Relaxed crystal structures

Sr3Bi5O12 (Ia-3d), relaxed in r2SCAN:
{"group": "Ia-3d", "cell": {"a": 14.026}, "sites": [["Sr", "24c", 0.125, 0, 0.25], ["Bi", "16a", 0, 0, 0], ["Bi", "24d", 0.375, 0, 0.25], ["O", "96h", 0.0248, 0.0564, 0.6452]]}

SrAgBi (P63/mmc), relaxed in r2SCAN:
{"group": "P6_3/mmc", "cell": {"a": 4.9, "c": 8.733}, "sites": [["Sr", "2a", 0, 0, 0], ["Ag", "2c", "1/3", "2/3", 0.25], ["Bi", "2d", "1/3", "2/3", 0.75]]}

SrAgBi (P63/mmc), relaxed in PBEsol:
{"group": "P6_3/mmc", "cell": {"a": 4.854, "c": 8.538}, "sites": [["Sr", "2a", 0, 0, 0], ["Ag", "2c", "1/3", "2/3", 0.25], ["Bi", "2d", "1/3", "2/3", 0.75]]}

Sr5In2Bi6 (Pbam), relaxed in r2SCAN:
{"group": "Pbam", "cell": {"a": 7.914, "b": 24.865, "c": 4.783}, "sites": [["Sr", "2a", 0, 0, 0], ["Sr", "4g", 0.0391, 0.4107, 0], ["Sr", "4g", 0.2324, 0.2453, 0], ["In", "4h", 0.1834, 0.1211, 0.5], ["Bi", "4g", 0.0342, 0.8643, 0], ["Bi", "4h", 0.0087, 0.6884, 0.5], ["Bi", "4h", 0.1937, 0.5031, 0.5]]}

SrCuBi (P63/mmc), relaxed in r2SCAN:
{"group": "P6_3/mmc", "cell": {"a": 4.63, "c": 8.949}, "sites": [["Sr", "2a", 0, 0, 0], ["Cu", "2c", "1/3", "2/3", 0.25], ["Bi", "2d", "1/3", "2/3", 0.75]]}

Sr5Bi3O12 (P-1), relaxed in r2SCAN:
{"group": "P-1", "cell": {"a": 5.95, "b": 6.119, "c": 8.489, "alpha": 89.67, "beta": 89.82, "gamma": 89.97}, "sites": [["Sr", "1a", 0, 0, 0], ["Sr", "2i", 0.0152, 0.5513, 0.7571], ["Sr", "2i", 0.4889, 0.0484, 0.7553], ["Bi", "1b", 0, 0, 0.5], ["Bi", "1e", 0.5, 0.5, 0], ["Bi", "1h", 0.5, 0.5, 0.5], ["O", "2i", 0.1048, 0.0425, 0.2724], ["O", "2i", 0.2087, 0.2822, 0.5628], ["O", "2i", 0.2125, 0.3252, 0.9543], ["O", "2i", 0.2863, 0.7896, 0.556], ["O", "2i", 0.33, 0.786, 0.9493], ["O", "2i", 0.3966, 0.5409, 0.2507]]}

KSrBi2O6 (I-42m), relaxed in r2SCAN:
{"group": "I-42m", "cell": {"a": 5.915, "c": 8.577}, "sites": [["K", "2a", 0, 0, 0], ["Sr", "2b", 0, 0, 0.5], ["Bi", "4d", 0, 0.5, 0.25], ["O", "4c", 0, 0.5, 0], ["O", "8i", 0.1953, 0.1953, 0.2644]]}

KBiO3 (I4/mcm), relaxed in r2SCAN:
{"group": "I4/mcm", "cell": {"a": 5.879, "c": 8.435}, "sites": [["K", "4b", 0, 0.5, 0.25], ["Bi", "4c", 0, 0, 0], ["O", "4a", 0, 0, 0.25], ["O", "8h", 0.2109, 0.7109, 0]]}
